Relaxed point defects in SrMgS2 (R-3m)

Each is one defect in a periodic cell, named by the atoms that it adds and removes. Nearby atoms may have rearranged, and its site needn't be the most stable one. Unless it was free, the lattice is the bulk crystal's, which may come from another functional.

S in place of one Mg atom (Mg11S25Sr12, charge +1, atomic moments summing to 0.7 μB), loosely relaxed in r2SCAN+rVV10:
48
Lattice="-7.9259 2.288 -6.4868 -1.9815 -8.008 -6.4868 -9.9074 1.144 6.4868" pbc="T T T"
Mg -9.917 -3.416 -9.73
S -7.912 -2.208 -8.35
S -9.918 -5.701 -8.325
S -5.994 -5.713 -8.327
S -11.836 -2.267 -8.306
Sr -2.018 -7.946 -6.46
Sr -4.008 -4.571 -6.507
Sr -7.953 -4.5 -6.516
Sr -9.894 -1.108 -6.475
Sr -11.874 -4.584 -6.425
Sr -15.802 -4.527 -6.433
Sr -5.948 -1.163 -6.424
Sr -13.798 -1.093 -6.428
S -17.837 -3.399 -4.651
S -9.869 -3.38 -4.676
S -7.909 0.042 -4.652
S -4.037 -6.847 -4.633
S -13.861 -3.415 -4.605
S -5.954 -3.427 -4.637
S -11.851 0.06 -4.646
S -8.021 -6.862 -4.498
Mg -11.808 -2.41 -3.257
Mg -7.947 -2.299 -3.255
Mg -13.746 0.926 -3.255
Mg -5.954 1.168 -3.254
S -9.587 -6.254 -3.23
Mg -13.84 -5.726 -3.246
Mg -15.879 -2.261 -3.241
Mg -3.974 -2.277 -3.246
Mg -9.914 1.184 -3.236
Mg -5.805 -5.617 -3.123
S -15.812 2.378 -1.992
S -9.933 -1.144 -1.886
S -1.979 -1.132 -1.853
S -11.916 2.312 -1.852
S -11.947 -4.576 -1.821
S -7.757 -4.505 -1.779
S -13.927 -1.142 -1.844
S -5.957 -1.111 -1.844
Sr -9.909 -3.441 -0.064
Sr -11.95 -0.029 -0.061
Sr -8.007 -0.023 -0.055
Sr -3.949 -0.012 -0.074
S -11.935 -2.328 1.814
S -7.933 -2.261 1.843
S -10.05 1.033 1.77
S -13.891 1.161 1.831
Mg -10.068 -1.203 3.105

S in place of one Mg atom (Mg11S25Sr12, charge -1, atomic moments summing to 0.6 μB), loosely relaxed in r2SCAN+rVV10:
48
Lattice="-7.9259 2.288 -6.4868 -1.9815 -8.008 -6.4868 -9.9074 1.144 6.4868" pbc="T T T"
Mg -9.88 -3.446 -9.733
S -9.884 -5.709 -8.335
S -6.008 -5.69 -8.284
S -7.931 -2.361 -8.284
S -11.833 -2.277 -8.314
Sr -15.884 -4.565 -6.586
Sr -11.833 -4.543 -6.457
Sr -9.885 -1.065 -6.491
Sr -3.997 -4.561 -6.422
Sr -5.947 -1.183 -6.423
Sr -13.817 -1.115 -6.443
Sr -8.003 -4.624 -6.341
S -13.885 -3.453 -4.654
S -17.805 -3.419 -4.657
S -7.676 -6.975 -4.63
S -3.901 -6.87 -4.632
S -5.939 -3.431 -4.586
S -9.871 -3.165 -4.631
S -11.86 0.013 -4.592
S -7.897 0.051 -4.63
S -10.338 -5.962 -4.357
Mg -5.927 -5.694 -3.175
Mg -15.87 -2.301 -3.244
Mg -11.896 -2.311 -3.218
Mg -7.892 -2.287 -3.173
Mg -3.933 -2.274 -3.227
Mg -13.892 1.145 -3.216
Mg -9.867 1.165 -3.233
Mg -5.939 1.17 -3.247
Mg -13.976 -5.603 -3.141
S -13.908 -1.169 -1.859
S -12.046 -4.487 -1.794
S -7.791 -4.5 -1.787
S -9.866 -1.093 -1.798
S -5.906 -1.102 -1.827
S -1.966 -1.136 -1.848
S -15.852 2.104 -1.794
S -11.824 2.298 -1.798
Sr -11.814 -6.824 -0.09
Sr -9.909 -3.467 -0.099
Sr -11.962 -0.044 -0.094
Sr -7.868 0.028 0.033
Sr -3.883 -0.024 -0.006
S -11.86 -2.276 1.85
S -7.947 -2.297 1.833
S -13.841 1.157 1.849
S -10.134 1.001 1.916
Mg -9.854 -1.298 3.346

S in place of one Mg atom (Mg11S25Sr12, charge -3, atomic moments summing to 0.6 μB), loosely relaxed in r2SCAN+rVV10:
48
Lattice="-7.9259 2.288 -6.4868 -1.9815 -8.008 -6.4868 -9.9074 1.144 6.4868" pbc="T T T"
Mg -9.873 -3.466 -9.811
S -11.832 -2.172 -8.395
S -9.864 -5.687 -8.285
S -5.984 -5.663 -8.333
S -7.944 -2.307 -8.311
Sr -3.991 -4.592 -6.453
Sr -11.831 -4.36 -6.545
Sr -9.869 -1.044 -6.471
Sr -7.943 -4.582 -6.377
Sr -15.589 -4.534 -6.366
Sr -5.957 -1.279 -6.344
S -7.7 -6.887 -4.72
S -3.772 -6.907 -4.747
S -17.799 -3.422 -4.701
S -9.865 -3.255 -4.672
S -7.904 0.097 -4.676
S -13.791 -3.252 -4.616
S -11.838 0.045 -4.617
S -5.936 -3.466 -4.548
Mg -15.841 -2.268 -3.279
Mg -13.756 1.232 -3.28
Mg -9.804 1.218 -3.258
Mg -5.996 -5.71 -3.218
Mg -13.868 -5.601 -3.239
Mg -11.831 -2.296 -3.224
Mg -7.963 -2.297 -3.152
Mg -3.989 -2.201 -3.198
Mg -5.984 1.166 -3.237
S -11.714 2.382 -1.956
S -13.946 -1.249 -1.889
S -2.023 -1.155 -1.87
S -7.783 -4.527 -1.754
S -12.019 -4.413 -1.8
S -9.87 -1.052 -1.796
S -6.042 -1.03 -1.765
S -15.196 1.932 -1.434
Sr -12.111 0.04 -0.204
Sr -9.89 -3.44 -0.125
Sr -5.909 -3.302 0.007
Sr -3.879 0.024 -0.043
Sr -8.103 0.162 0.401
S -10.533 1.486 1.421
S -7.947 -2.38 1.808
S -11.883 -2.265 1.758
S -13.961 1.137 1.969
Mg -10.034 -1.374 3.189
S -8.828 0.666 3.235
Sr -9.622 1.106 6.061

Sr in place of one S atom (Mg12S23Sr13, charge +2), loosely relaxed in r2SCAN+rVV10:
48
Lattice="-7.9259 2.288 -6.4868 -1.9815 -8.008 -6.4868 -9.9074 1.144 6.4868" pbc="T T T"
Mg -9.826 -2.686 -9.708
Sr -9.968 -5.71 -9.388
S -5.924 -5.715 -8.286
S -11.853 -2.307 -8.329
S -7.9 -2.269 -8.278
Sr -15.865 -4.57 -6.488
Sr -5.915 -1.153 -6.462
Sr -9.908 -1.15 -6.433
Sr -7.905 -4.572 -6.332
Sr -11.887 -4.546 -6.344
S -12.088 -0.119 -4.737
S -7.899 -6.896 -4.564
S -3.976 -6.867 -4.631
S -13.93 -3.451 -4.608
S -17.865 -3.43 -4.572
S -9.912 -3.395 -4.564
S -5.903 -3.41 -4.58
S -7.922 0.015 -4.601
Mg -10.55 0.768 -3.255
Mg -13.775 -5.729 -3.224
Mg -9.894 -5.717 -3.229
Mg -5.953 -5.722 -3.238
Mg -11.97 -2.384 -3.229
Mg -15.826 -2.272 -3.22
Mg -7.929 -2.3 -3.23
Mg -3.945 -2.282 -3.236
Mg -5.308 0.825 -3.207
Mg -13.997 1.121 -3.232
S -7.95 -4.592 -1.853
S -9.873 -1.148 -1.852
S -11.864 2.329 -1.854
S -11.898 -4.566 -1.82
S -2.015 -1.167 -1.829
S -13.846 -1.127 -1.831
S -5.938 -1.141 -1.836
S -15.847 2.275 -1.813
Sr -6.025 -3.49 -0.061
Sr -11.787 0.069 -0.075
Sr -13.868 -3.402 0.014
Sr -9.907 -3.441 -0.012
Sr -3.978 -0.007 0.042
Sr -7.9 -0.018 0.128
S -11.864 -2.095 1.739
S -13.705 1.078 1.755
S -7.97 -2.331 1.873
S -9.886 1.156 1.916
Mg -9.858 -1.049 3.26
Sr -9.927 1.138 6.407

Sr in place of one S atom (Mg12S23Sr13, charge +4), relaxed in r2SCAN+rVV10:
48
Lattice="-7.9259 2.288 -6.4868 -1.9815 -8.008 -6.4868 -9.9074 1.144 6.4868" pbc="T T T"
Mg -9.84 -2.731 -9.836
Sr -9.933 -5.711 -9.17
S -11.783 -2.387 -8.308
S -6.106 -5.707 -8.244
S -7.987 -2.425 -8.238
Sr -15.885 -4.581 -6.548
Sr -9.896 -1.126 -6.445
Sr -12.033 -4.444 -6.203
Sr -7.773 -4.489 -6.118
S -12.116 -0.133 -4.75
S -7.894 -6.906 -4.584
S -3.879 -6.914 -4.559
S -14.024 -3.436 -4.583
S -9.924 -3.384 -4.582
S -17.937 -3.485 -4.532
S -5.824 -3.364 -4.512
S -7.918 0.106 -4.546
Mg -10.499 0.803 -3.396
Mg -5.33 0.845 -3.353
Mg -13.791 -5.752 -3.259
Mg -3.866 -2.23 -3.282
Mg -9.901 -5.719 -3.229
Mg -5.877 -5.734 -3.196
Mg -12.044 -2.355 -3.241
Mg -15.914 -2.323 -3.179
Mg -7.904 -2.227 -3.191
Mg -14.01 1.042 -3.246
S -11.925 -4.565 -1.864
S -7.946 -4.588 -1.891
S -1.994 -1.152 -1.868
S -15.86 2.254 -1.863
S -13.874 -1.144 -1.829
S -9.769 -1.017 -1.849
S -5.974 -1.019 -1.822
S -11.704 2.35 -1.847
Sr -9.927 -3.454 -0.064
Sr -6.022 -3.479 -0.117
Sr -11.798 0.056 -0.139
Sr -13.869 -3.427 -0.005
Sr -15.845 0.004 -0.001
Sr -3.948 -0.003 0.036
Sr -7.882 -0.195 0.276
S -11.848 -2.082 1.7
S -13.675 1.081 1.705
S -9.848 1.175 1.826
S -8.005 -2.42 1.902
Mg -9.891 -1.054 3.227
Sr -9.914 1.14 6.4

Sr in place of one S atom (Mg12S23Sr13, charge -2), loosely relaxed in r2SCAN+rVV10:
48
Lattice="-7.9259 2.288 -6.4868 -1.9815 -8.008 -6.4868 -9.9074 1.144 6.4868" pbc="T T T"
Sr -10.019 -5.714 -9.715
Mg -9.781 -2.731 -9.324
S -12.085 -2.172 -8.374
S -5.605 -5.61 -8.336
S -7.642 -2.033 -8.323
Sr -11.853 -4.604 -6.715
Sr -7.899 -4.562 -6.718
Sr -13.934 -1.186 -6.456
Sr -15.868 -4.551 -6.413
Sr -9.934 -1.24 -6.45
S -8.013 -6.837 -4.685
S -4.152 -6.837 -4.746
S -13.798 -3.47 -4.678
S -9.914 -3.515 -4.674
S -5.973 -3.453 -4.719
S -11.992 -0.059 -4.681
S -7.948 -0.133 -4.691
S -17.747 -3.398 -4.594
Mg -9.877 -5.709 -3.27
Mg -6.069 -5.699 -3.324
Mg -11.906 -2.445 -3.262
Mg -7.952 -2.417 -3.305
Mg -14.011 1.211 -3.27
Mg -13.718 -5.7 -3.242
Mg -4.02 -2.325 -3.231
Mg -15.703 -2.211 -3.225
Mg -10.563 0.755 -2.894
Mg -5.369 0.917 -2.896
S -10.023 -1.458 -1.859
S -5.946 -1.387 -1.892
S -12.21 2.346 -1.865
S -11.855 -4.621 -1.799
S -7.961 -4.602 -1.84
S -2.031 -1.185 -1.819
S -13.793 -1.1 -1.833
S -15.87 2.341 -1.798
Sr -7.941 0.045 -0.253
Sr -0.071 -0.041 -0.081
Sr -4.092 0.021 -0.019
Sr -11.748 0.082 -0.005
Sr -9.89 -3.472 0.078
Sr -13.786 -3.373 0.077
Sr -15.746 0.045 0.087
S -7.921 -2.214 1.806
S -11.829 -2.159 1.879
S -13.726 1.127 1.886
S -9.834 1.186 1.87
Mg -9.802 -1.015 3.239

Sr in place of one S atom (Mg12S23Sr13, charge +3, atomic moments summing to 0.2 μB), relaxed in r2SCAN+rVV10:
48
Lattice="-7.9259 2.288 -6.4868 -1.9815 -8.008 -6.4868 -9.9074 1.144 6.4868" pbc="T T T"
Mg -9.813 -2.718 -9.798
Sr -9.978 -5.726 -9.249
S -6.02 -5.711 -8.271
S -11.799 -2.36 -8.33
S -7.943 -2.349 -8.262
Sr -15.859 -4.579 -6.522
Sr -3.974 -4.563 -6.477
Sr -5.934 -1.158 -6.47
Sr -9.9 -1.138 -6.442
Sr -11.917 -4.511 -6.26
Sr -7.879 -4.552 -6.229
S -12.113 -0.133 -4.756
S -3.93 -6.906 -4.599
S -13.968 -3.448 -4.605
S -7.929 0.066 -4.575
S -7.878 -6.911 -4.543
S -17.91 -3.463 -4.534
S -9.917 -3.367 -4.542
S -5.881 -3.398 -4.548
Mg -10.532 0.784 -3.365
Mg -3.917 -2.263 -3.255
Mg -5.32 0.855 -3.314
Mg -13.789 -5.739 -3.238
Mg -9.9 -5.719 -3.211
Mg -5.91 -5.733 -3.221
Mg -12.017 -2.371 -3.243
Mg -15.861 -2.292 -3.206
Mg -7.918 -2.256 -3.214
Mg -14.011 1.073 -3.247
S -7.951 -4.593 -1.866
S -11.916 -4.559 -1.832
S -2.008 -1.163 -1.845
S -13.86 -1.136 -1.832
S -5.959 -1.057 -1.84
S -9.797 -1.041 -1.847
S -15.849 2.258 -1.828
S -11.737 2.34 -1.845
Sr -6.023 -3.485 -0.105
Sr -11.792 0.062 -0.108
Sr -9.915 -3.433 -0.042
Sr -3.963 -0.004 0.035
Sr -7.885 -0.058 0.214
S -11.863 -2.089 1.714
S -13.692 1.073 1.723
S -7.987 -2.365 1.877
S -9.88 1.159 1.903
Mg -9.876 -1.056 3.248
Sr -9.92 1.14 6.411

Sr in place of one S atom (Mg12S23Sr13, charge +1, atomic moments summing to 0.3 μB), loosely relaxed in r2SCAN+rVV10:
48
Lattice="-7.9259 2.288 -6.4868 -1.9815 -8.008 -6.4868 -9.9074 1.144 6.4868" pbc="T T T"
Mg -9.735 -2.842 -9.56
Sr -10.142 -5.889 -9.349
S -11.941 -2.239 -8.361
S -5.724 -5.662 -8.269
S -7.773 -2.131 -8.277
Sr -15.87 -4.563 -6.453
Sr -7.929 -4.576 -6.549
Sr -9.933 -1.177 -6.499
Sr -11.87 -4.504 -6.403
Sr -3.912 -4.546 -6.395
Sr -5.891 -1.118 -6.404
S -12.14 -0.145 -4.793
S -4.044 -6.933 -4.658
S -8.02 -0.051 -4.681
S -7.901 -6.865 -4.597
S -13.9 -3.443 -4.63
S -9.9 -3.411 -4.598
S -5.956 -3.439 -4.648
S -17.873 -3.451 -4.526
Mg -5.966 -5.705 -3.283
Mg -7.926 -2.309 -3.29
Mg -10.66 0.731 -3.301
Mg -13.748 -5.706 -3.205
Mg -9.88 -5.702 -3.246
Mg -11.962 -2.396 -3.236
Mg -3.98 -2.297 -3.214
Mg -15.785 -2.249 -3.2
Mg -14.006 1.137 -3.231
Mg -5.32 0.994 -3.068
S -7.978 -4.6 -1.862
S -5.932 -1.2 -1.872
S -11.857 -4.556 -1.807
S -13.808 -1.109 -1.808
S -9.871 -1.102 -1.847
S -1.996 -1.149 -1.833
S -15.824 2.309 -1.808
S -11.86 2.307 -1.838
Sr -6.061 -3.497 -0.096
Sr -9.907 -3.443 0.028
Sr -4 -0.003 -0.005
Sr -11.799 0.052 0.015
Sr -7.854 -0.02 0.098
S -11.84 -2.166 1.839
S -13.735 1.123 1.835
S -7.951 -2.31 1.86
S -9.858 1.172 1.904
Mg -9.84 -1.048 3.284
Sr -9.93 1.131 6.443

Sr in place of one S atom (Mg12S23Sr13, charge -1, atomic moments summing to 0.4 μB), relaxed in r2SCAN+rVV10:
48
Lattice="-7.9259 2.288 -6.4868 -1.9815 -8.008 -6.4868 -9.9074 1.144 6.4868" pbc="T T T"
Sr -9.999 -5.726 -9.599
Mg -9.798 -2.733 -9.388
S -12.061 -2.172 -8.365
S -5.644 -5.648 -8.322
S -7.69 -2.053 -8.32
Sr -7.932 -4.571 -6.681
Sr -11.852 -4.563 -6.63
Sr -13.962 -1.197 -6.483
Sr -9.934 -1.215 -6.472
Sr -15.864 -4.562 -6.44
S -7.971 -6.852 -4.661
S -4.103 -6.862 -4.716
S -13.824 -3.464 -4.668
S -9.915 -3.476 -4.651
S -5.977 -3.447 -4.711
S -12.041 -0.09 -4.719
S -7.984 -0.097 -4.681
S -17.761 -3.416 -4.604
Mg -9.874 -5.703 -3.276
Mg -6.034 -5.689 -3.325
Mg -7.937 -2.385 -3.312
Mg -14.002 1.191 -3.255
Mg -13.726 -5.704 -3.242
Mg -11.917 -2.431 -3.249
Mg -4.017 -2.316 -3.234
Mg -15.738 -2.228 -3.23
Mg -10.581 0.731 -3.051
Mg -5.336 0.91 -2.946
S -7.963 -4.6 -1.856
S -5.932 -1.34 -1.878
S -12.083 2.314 -1.859
S -11.854 -4.602 -1.812
S -9.988 -1.346 -1.844
S -2.01 -1.168 -1.842
S -13.812 -1.107 -1.827
S -15.852 2.336 -1.812
Sr -7.909 0.023 -0.148
Sr -4.044 0.005 -0.008
Sr -11.794 0.055 0.009
Sr -9.903 -3.471 0.06
Sr -13.808 -3.388 0.072
Sr -15.782 0.041 0.082
S -7.93 -2.234 1.815
S -9.839 1.184 1.847
S -11.846 -2.158 1.857
S -13.735 1.115 1.858
Mg -9.811 -1.021 3.241
Sr -9.961 1.113 6.411

Sr in place of one S atom (Mg12S23Sr13, charge -3, atomic moments summing to 0.3 μB), loosely relaxed in r2SCAN+rVV10:
48
Lattice="-7.9259 2.288 -6.4868 -1.9815 -8.008 -6.4868 -9.9074 1.144 6.4868" pbc="T T T"
Sr -10.012 -5.778 -9.567
Mg -9.771 -2.791 -9.369
S -12.087 -2.16 -8.381
S -5.585 -5.613 -8.333
S -7.654 -2.029 -8.331
Sr -11.85 -4.602 -6.718
Sr -7.93 -4.58 -6.722
Sr -9.933 -1.258 -6.491
Sr -13.948 -1.191 -6.478
Sr -15.864 -4.544 -6.417
S -7.994 -6.838 -4.671
S -4.114 -6.842 -4.729
S -13.807 -3.459 -4.666
S -9.917 -3.503 -4.669
S -5.982 -3.454 -4.717
S -12.011 -0.07 -4.712
S -7.968 -0.139 -4.726
S -17.776 -3.393 -4.636
Mg -9.878 -5.704 -3.284
Mg -6.048 -5.699 -3.326
Mg -11.903 -2.446 -3.265
Mg -7.956 -2.389 -3.324
Mg -14.017 1.212 -3.268
Mg -13.71 -5.704 -3.228
Mg -4.009 -2.316 -3.229
Mg -15.727 -2.216 -3.224
Mg -10.604 0.752 -2.942
Mg -5.329 0.937 -2.883
S -7.969 -4.601 -1.855
S -10.029 -1.426 -1.865
S -5.936 -1.384 -1.894
S -12.201 2.329 -1.864
S -11.847 -4.616 -1.798
S -2.028 -1.171 -1.813
S -13.796 -1.102 -1.835
S -15.866 2.345 -1.8
Sr -7.931 0.051 -0.234
Sr -4.078 0.034 -0.011
Sr -0.06 -0.034 -0.031
Sr -11.748 0.083 0.002
Sr -9.885 -3.454 0.064
Sr -13.789 -3.371 0.086
Sr -15.753 0.037 0.082
S -7.918 -2.22 1.819
S -11.821 -2.153 1.875
S -13.721 1.135 1.877
S -9.847 1.18 1.89
Mg -9.813 -1.011 3.257

Mg in place of one S atom (Mg13S23Sr12, charge +2), loosely relaxed in r2SCAN+rVV10:
48
Lattice="-7.9259 2.288 -6.4868 -1.9815 -8.008 -6.4868 -9.9074 1.144 6.4868" pbc="T T T"
Mg -9.878 -2.88 -9.68
Mg -9.906 -5.721 -9.543
S -5.889 -5.738 -8.282
S -11.878 -2.237 -8.304
S -7.914 -2.229 -8.283
Sr -15.889 -4.57 -6.462
Sr -11.872 -4.572 -6.512
Sr -7.937 -4.58 -6.497
Sr -3.949 -4.571 -6.452
Sr -5.933 -1.132 -6.453
Sr -9.898 -1.103 -6.42
S -7.919 -6.866 -4.655
S -9.906 -3.426 -4.653
S -12.017 -0.074 -4.664
S -13.894 -3.464 -4.644
S -5.958 -3.44 -4.617
S -3.852 -6.926 -4.486
S -17.936 -3.484 -4.473
S -7.918 0.123 -4.488
Mg -9.891 -5.711 -3.265
Mg -13.776 -5.727 -3.249
Mg -5.987 -5.71 -3.215
Mg -11.948 -2.373 -3.24
Mg -15.815 -2.266 -3.196
Mg -7.938 -2.328 -3.214
Mg -3.949 -2.281 -3.222
Mg -10.376 0.88 -3.216
Mg -5.453 0.89 -3.193
Mg -13.975 1.137 -3.239
S -11.886 -4.572 -1.838
S -7.951 -4.59 -1.836
S -13.882 -1.15 -1.825
S -9.917 -1.187 -1.844
S -5.895 -1.16 -1.818
S -1.975 -1.139 -1.842
S -15.848 2.291 -1.838
S -11.938 2.308 -1.843
Sr -11.851 0.023 -0.05
Sr -9.918 -3.462 0.019
Sr -6 -3.461 -0.014
Sr -7.914 0.009 -0.024
Sr -3.924 -0.014 0.066
S -7.966 -2.293 1.844
S -11.877 -2.17 1.796
S -13.763 1.094 1.798
S -9.868 1.166 1.822
Mg -9.866 -1.058 3.239
Sr -9.899 1.147 6.411

Mg in place of one S atom (Mg13S23Sr12, charge +4), loosely relaxed in r2SCAN+rVV10:
48
Lattice="-7.9259 2.288 -6.4868 -1.9815 -8.008 -6.4868 -9.9074 1.144 6.4868" pbc="T T T"
Mg -9.922 -5.722 -10.239
Mg -9.849 -2.777 -9.672
S -11.849 -2.309 -8.286
S -5.959 -5.716 -8.237
S -7.925 -2.292 -8.232
Sr -15.888 -4.584 -6.488
Sr -9.917 -1.111 -6.422
Sr -11.974 -4.498 -6.325
Sr -7.831 -4.521 -6.303
S -12.056 -0.097 -4.682
S -7.9 -6.873 -4.623
S -13.965 -3.444 -4.599
S -9.901 -3.404 -4.622
S -3.889 -6.922 -4.503
S -5.898 -3.406 -4.55
S -7.926 0.099 -4.496
S -17.927 -3.475 -4.446
Mg -13.81 -5.72 -3.262
Mg -9.873 -5.701 -3.269
Mg -5.983 -5.701 -3.158
Mg -11.983 -2.337 -3.231
Mg -7.928 -2.333 -3.155
Mg -3.938 -2.276 -3.236
Mg -10.467 0.825 -3.228
Mg -5.362 0.856 -3.186
Mg -13.961 1.087 -3.231
Mg -15.801 -2.257 -3.129
S -11.901 -4.533 -1.873
S -2.02 -1.165 -1.874
S -15.82 2.26 -1.872
S -7.961 -4.595 -1.835
S -13.865 -1.141 -1.803
S -9.852 -1.123 -1.823
S -5.944 -1.109 -1.797
S -11.848 2.331 -1.821
Sr -9.934 -3.455 -0.006
Sr -6.016 -3.478 -0.031
Sr -13.843 -3.414 0.031
Sr -15.818 0.018 0.034
Sr -11.832 0.035 -0.049
Sr -3.944 -0.025 0.06
Sr -7.901 -0.114 0.161
S -11.863 -2.148 1.779
S -13.736 1.099 1.783
S -9.855 1.173 1.841
S -7.981 -2.365 1.886
Mg -9.874 -1.092 3.225
Sr -9.915 1.143 6.172

Mg in place of one S atom (Mg13S23Sr12, charge -2), relaxed in r2SCAN+rVV10:
48
Lattice="-7.9259 2.288 -6.4868 -1.9815 -8.008 -6.4868 -9.9074 1.144 6.4868" pbc="T T T"
Mg -9.874 -2.997 -9.507
Mg -9.92 -5.729 -9.112
S -5.675 -5.661 -8.354
S -12.028 -2.151 -8.36
S -7.738 -2.088 -8.355
Sr -11.869 -4.609 -6.752
Sr -7.922 -4.577 -6.738
Sr -9.902 -1.21 -6.484
Sr -3.914 -4.559 -6.42
Sr -15.887 -4.546 -6.414
Sr -13.899 -1.162 -6.449
Sr -5.903 -1.113 -6.424
Sr -7.97 2.262 -6.4
S -7.998 -6.835 -4.71
S -13.812 -3.464 -4.681
S -9.917 -3.511 -4.71
S -5.992 -3.461 -4.711
S -11.935 -0.029 -4.665
S -4.003 -6.867 -4.592
S -7.939 -0.037 -4.593
S -17.857 -3.446 -4.544
Mg -9.895 -5.713 -3.276
Mg -6.037 -5.703 -3.299
Mg -11.895 -2.422 -3.26
Mg -7.956 -2.378 -3.301
Mg -13.989 1.202 -3.26
Mg -13.732 -5.725 -3.234
Mg -3.983 -2.301 -3.229
Mg -15.764 -2.24 -3.224
Mg -10.3 0.925 -3.045
Mg -5.552 0.95 -3.021
S -10.003 -1.421 -1.878
S -5.89 -1.335 -1.871
S -12.18 2.341 -1.875
S -11.861 -4.634 -1.801
S -7.946 -4.588 -1.842
S -13.839 -1.127 -1.84
S -1.98 -1.145 -1.819
S -15.89 2.342 -1.802
Sr -7.942 0.034 -0.267
Sr -11.783 0.059 -0.069
Sr -4.016 0.035 0.002
Sr -9.897 -3.474 0.074
S -7.923 -2.225 1.805
S -9.852 1.174 1.82
S -11.86 -2.191 1.858
S -13.77 1.118 1.856
Mg -9.841 -1.024 3.252

Mg in place of one S atom (Mg13S23Sr12, charge +3, atomic moments summing to 0.2 μB), loosely relaxed in r2SCAN+rVV10:
48
Lattice="-7.9259 2.288 -6.4868 -1.9815 -8.008 -6.4868 -9.9074 1.144 6.4868" pbc="T T T"
Mg -9.911 -5.723 -9.845
Mg -9.863 -2.821 -9.678
S -5.918 -5.728 -8.265
S -11.861 -2.263 -8.297
S -7.917 -2.255 -8.263
Sr -15.888 -4.575 -6.47
Sr -7.894 -4.556 -6.419
Sr -3.942 -4.576 -6.448
Sr -11.918 -4.537 -6.435
Sr -9.898 -1.107 -6.416
Sr -5.931 -1.125 -6.447
S -12.036 -0.086 -4.678
S -7.914 -6.866 -4.641
S -13.922 -3.46 -4.628
S -9.903 -3.42 -4.639
S -5.936 -3.429 -4.595
S -3.853 -6.939 -4.481
S -17.948 -3.49 -4.457
S -7.922 0.131 -4.484
Mg -13.787 -5.724 -3.254
Mg -9.887 -5.708 -3.261
Mg -5.986 -5.704 -3.192
Mg -11.967 -2.357 -3.239
Mg -15.806 -2.26 -3.172
Mg -7.932 -2.329 -3.192
Mg -3.944 -2.279 -3.229
Mg -10.433 0.85 -3.221
Mg -5.399 0.869 -3.191
Mg -13.971 1.113 -3.238
S -11.893 -4.553 -1.852
S -1.994 -1.15 -1.854
S -15.835 2.276 -1.851
S -7.956 -4.591 -1.838
S -9.89 -1.161 -1.839
S -13.879 -1.149 -1.815
S -5.91 -1.138 -1.809
S -11.904 2.318 -1.836
Sr -11.843 0.028 -0.051
Sr -9.926 -3.458 0.011
Sr -6.01 -3.472 -0.022
Sr -7.906 -0.046 0.052
Sr -3.929 -0.011 0.068
S -11.87 -2.156 1.786
S -13.746 1.095 1.789
S -9.858 1.171 1.827
S -7.975 -2.321 1.858
Mg -9.869 -1.069 3.234
Sr -9.905 1.146 6.322

Mg in place of one S atom (Mg13S23Sr12, charge +1, atomic moments summing to 0.3 μB), loosely relaxed in r2SCAN+rVV10:
48
Lattice="-7.9259 2.288 -6.4868 -1.9815 -8.008 -6.4868 -9.9074 1.144 6.4868" pbc="T T T"
Mg -9.898 -2.911 -9.581
Mg -9.846 -5.684 -9.418
S -5.805 -5.726 -8.295
S -11.947 -2.18 -8.319
S -7.859 -2.162 -8.297
Sr -11.845 -4.553 -6.582
Sr -7.989 -4.611 -6.625
Sr -13.934 -1.181 -6.476
Sr -15.883 -4.575 -6.444
Sr -3.942 -4.585 -6.425
Sr -9.913 -1.127 -6.445
Sr -5.94 -1.122 -6.426
S -7.928 -6.856 -4.664
S -13.869 -3.468 -4.651
S -5.998 -3.464 -4.669
S -9.901 -3.438 -4.663
S -12.006 -0.07 -4.661
S -3.903 -6.959 -4.518
S -17.914 -3.476 -4.479
S -7.974 0.094 -4.523
Mg -9.888 -5.708 -3.274
Mg -13.764 -5.719 -3.236
Mg -5.998 -5.702 -3.244
Mg -11.933 -2.373 -3.237
Mg -15.806 -2.26 -3.196
Mg -7.937 -2.339 -3.247
Mg -3.972 -2.293 -3.219
Mg -10.33 0.903 -3.244
Mg -13.966 1.149 -3.236
Mg -5.491 0.889 -3.093
S -11.868 -4.575 -1.83
S -7.961 -4.593 -1.834
S -9.929 -1.195 -1.842
S -5.881 -1.248 -1.83
S -13.878 -1.148 -1.817
S -1.965 -1.133 -1.84
S -15.841 2.308 -1.83
S -11.949 2.299 -1.842
Sr -7.885 0.027 -0.094
Sr -9.924 -3.456 0.04
Sr -11.861 0.017 -0.028
Sr -3.951 -0.014 0.043
S -7.956 -2.268 1.835
S -11.882 -2.195 1.833
S -13.787 1.104 1.834
S -9.858 1.173 1.802
Mg -9.854 -1.051 3.25
Sr -9.906 1.145 6.454

Mg in place of one S atom (Mg13S23Sr12, charge -1, atomic moments summing to 0.3 μB), relaxed in r2SCAN+rVV10:
48
Lattice="-7.9259 2.288 -6.4868 -1.9815 -8.008 -6.4868 -9.9074 1.144 6.4868" pbc="T T T"
Mg -9.886 -2.963 -9.505
Mg -9.848 -5.683 -9.187
S -12.024 -2.148 -8.352
S -5.703 -5.685 -8.342
S -7.767 -2.097 -8.346
Sr -11.86 -4.575 -6.702
Sr -7.946 -4.588 -6.717
Sr -13.924 -1.176 -6.456
Sr -9.911 -1.189 -6.488
Sr -15.879 -4.56 -6.429
Sr -3.937 -4.584 -6.414
Sr -5.935 -1.12 -6.417
Sr -7.957 2.267 -6.438
S -7.972 -6.847 -4.692
S -13.826 -3.466 -4.675
S -9.915 -3.483 -4.69
S -6.002 -3.466 -4.704
S -11.968 -0.049 -4.676
S -3.98 -6.921 -4.565
S -7.978 0.003 -4.572
S -17.868 -3.455 -4.534
Mg -9.892 -5.712 -3.278
Mg -6.024 -5.702 -3.289
Mg -11.904 -2.395 -3.25
Mg -7.949 -2.366 -3.291
Mg -13.97 1.18 -3.251
Mg -13.741 -5.718 -3.239
Mg -3.986 -2.301 -3.231
Mg -15.781 -2.249 -3.219
Mg -10.286 0.925 -3.187
Mg -5.533 0.925 -3.024
S -9.982 -1.306 -1.862
S -5.888 -1.327 -1.863
S -12.067 2.302 -1.864
S -11.858 -4.609 -1.813
S -7.957 -4.594 -1.841
S -13.858 -1.139 -1.825
S -1.968 -1.139 -1.84
S -15.864 2.332 -1.814
Sr -7.91 0.025 -0.213
Sr -11.837 0.029 -0.034
Sr -3.999 0.015 0.001
Sr -9.906 -3.465 0.058
S -7.931 -2.234 1.81
S -13.79 1.113 1.85
S -9.853 1.175 1.796
S -11.874 -2.205 1.85
Mg -9.838 -1.034 3.247
